Relaxed structures: Al0.625Ga0.375N/In0.125Ga0.875N on GaN(0001)

Each layer is strained to the substrate's lattice, and an alloy is one quasirandom cell.

A superlattice of the two layers (Al16Ga28In4N48), relaxed in r2SCAN:
96
Lattice="6.364 0 0 -3.182 5.5114 0 0 0 30.9155" pbc="T T T"
N 3.182 3.671 0.641
N 1.599 0.905 0.659
N 4.765 0.905 0.659
N 0 3.671 0.826
Al 3.182 1.828 1.231
Al 0 1.81 1.252
Al -1.603 4.595 1.267
Al 1.603 4.595 1.267
N 0 1.777 3.143
N 3.182 1.791 3.129
N -1.604 4.638 3.142
N 1.604 4.638 3.142
Al 1.591 0.921 3.75
Al 4.773 0.921 3.75
Ga 0 3.668 3.719
Ga 3.182 3.665 3.75
N 1.594 0.96 5.648
N 4.77 0.96 5.648
N 0 3.636 5.665
N 3.182 3.634 5.685
Al 0 1.834 6.245
Al 3.182 1.831 6.256
Ga -1.588 4.597 6.27
Ga 1.588 4.597 6.27
N 0 1.879 8.134
N 3.182 1.876 8.142
N -1.589 4.556 8.223
N 1.589 4.556 8.223
Ga 1.588 0.93 8.78
Ga 4.776 0.93 8.78
Al 0 3.667 8.787
Al 3.182 3.669 8.779
N 1.588 0.926 10.727
N 4.776 0.926 10.727
N 0 3.667 10.681
N 3.182 3.67 10.669
Al -1.594 4.588 11.249
Al 1.594 4.588 11.249
Al 0 1.842 11.292
Al 3.182 1.846 11.265
N 3.182 1.809 13.142
N -1.597 4.628 13.129
N 1.597 4.628 13.129
N 0 1.803 13.186
Al 1.61 0.915 13.735
Al 4.754 0.915 13.735
Ga 0 3.696 13.764
Ga 3.182 3.672 13.768
N 1.691 0.873 15.608
N 4.673 0.873 15.608
N 3.182 3.668 15.727
N 0 3.783 15.701
Ga -1.599 4.618 16.34
Ga 1.599 4.618 16.34
In 0 1.814 16.374
Ga 3.182 1.821 16.356
N -1.683 4.661 18.29
N 1.683 4.661 18.29
N 3.182 1.832 18.356
N 0 1.738 18.478
Ga 3.182 3.686 18.984
Ga 1.6 0.91 19.054
Ga 4.764 0.91 19.054
In 0 3.715 19.078
N 1.597 0.906 21.024
N 4.767 0.906 21.024
N 3.182 3.674 20.972
N 0 3.672 21.193
Ga 3.182 1.842 21.647
Ga 0 1.812 21.696
Ga -1.615 4.59 21.697
Ga 1.615 4.59 21.697
N 3.182 1.849 23.601
N -1.61 4.591 23.642
N 1.61 4.591 23.642
N 0 1.827 23.663
Ga 1.612 0.915 24.259
Ga 4.752 0.915 24.259
Ga 0 3.69 24.252
Ga 3.182 3.664 24.295
N 1.695 0.875 26.191
N 4.669 0.875 26.191
N 0 3.785 26.207
N 3.182 3.663 26.257
In 0 1.827 26.919
Ga 3.182 1.829 26.92
Ga -1.598 4.608 26.878
Ga 1.598 4.608 26.878
N -1.687 4.654 28.833
N 1.687 4.654 28.833
N 3.182 1.834 28.913
N 0 1.736 29.025
Ga 1.601 0.905 29.601
Ga 4.763 0.905 29.601
In 0 3.714 29.617
Ga 3.182 3.684 29.553

A superlattice of the two layers (Al14Ga31In3N48), relaxed in r2SCAN:
96
Lattice="6.364 0 0 -3.182 5.5114 0 0 0 30.9155" pbc="T T T"
N 0 1.771 0.649
N 3.182 1.785 0.628
N -1.603 4.63 0.646
N 1.603 4.63 0.646
Al 1.592 0.915 1.244
Al 4.772 0.915 1.244
Ga 0 3.659 1.212
Ga 3.182 3.657 1.24
N 1.594 0.954 3.143
N 4.77 0.954 3.143
N 0 3.631 3.159
N 3.182 3.628 3.177
Al 0 1.829 3.743
Al 3.182 1.827 3.753
Ga -1.589 4.591 3.766
Ga 1.589 4.59 3.766
N 0 1.874 5.633
N 3.182 1.873 5.64
N -1.59 4.551 5.719
N 1.59 4.551 5.719
Ga 1.589 0.925 6.277
Ga 4.775 0.924 6.276
Al 0 3.664 6.284
Al 3.182 3.665 6.283
N 1.589 0.922 8.224
N 4.775 0.922 8.224
N 0 3.665 8.181
N 3.182 3.666 8.18
Al 0 1.837 8.782
Al 3.182 1.836 8.774
Al -1.59 4.588 8.758
Al 1.59 4.588 8.758
N -1.589 4.632 10.645
N 1.589 4.632 10.645
N 0 1.797 10.668
N 3.182 1.795 10.655
Al 1.595 0.924 11.257
Al 4.769 0.924 11.257
Ga 0 3.672 11.274
Ga 3.182 3.667 11.256
N 1.599 0.966 13.154
N 4.765 0.966 13.154
N 0 3.638 13.227
N 3.182 3.631 13.196
Al 0 1.812 13.767
Al 3.182 1.831 13.788
Ga -1.606 4.615 13.785
Ga 1.606 4.615 13.785
N 0 1.726 15.645
N 3.182 1.836 15.708
N -1.681 4.653 15.715
N 1.681 4.653 15.715
Ga 1.581 0.927 16.383
Ga 4.782 0.927 16.383
In 0 3.66 16.424
Ga 3.182 3.678 16.38
N 1.585 0.93 18.361
N 4.779 0.93 18.361
N 3.182 3.682 18.351
N 0 3.678 18.54
Ga 3.182 1.848 18.998
Ga -1.612 4.609 19.04
Ga 1.612 4.609 19.04
Ga 0 1.826 19.071
N 0 1.837 21.031
N 3.182 1.854 20.955
N -1.608 4.603 20.992
N 1.608 4.603 20.992
Ga 1.614 0.922 21.623
Ga 4.75 0.922 21.623
Ga 0 3.703 21.611
Ga 3.182 3.674 21.645
N 1.693 0.879 23.555
N 4.671 0.879 23.556
N 3.182 3.668 23.613
N 0 3.79 23.566
Ga -1.596 4.61 24.242
Ga 1.596 4.61 24.242
In 0 1.834 24.286
Ga 3.182 1.833 24.281
N -1.683 4.649 26.199
N 1.683 4.649 26.199
N 3.182 1.834 26.274
N 0 1.739 26.39
Ga 3.182 3.683 26.911
Ga 1.599 0.903 26.957
Ga 4.765 0.904 26.957
In 0 3.712 27.005
N 1.599 0.899 28.925
N 4.765 0.899 28.925
N 3.182 3.664 28.905
N 0 3.662 29.119
Ga 0 1.794 29.602
Ga 3.182 1.824 29.573
Ga -1.612 4.592 29.616
Ga 1.612 4.592 29.616
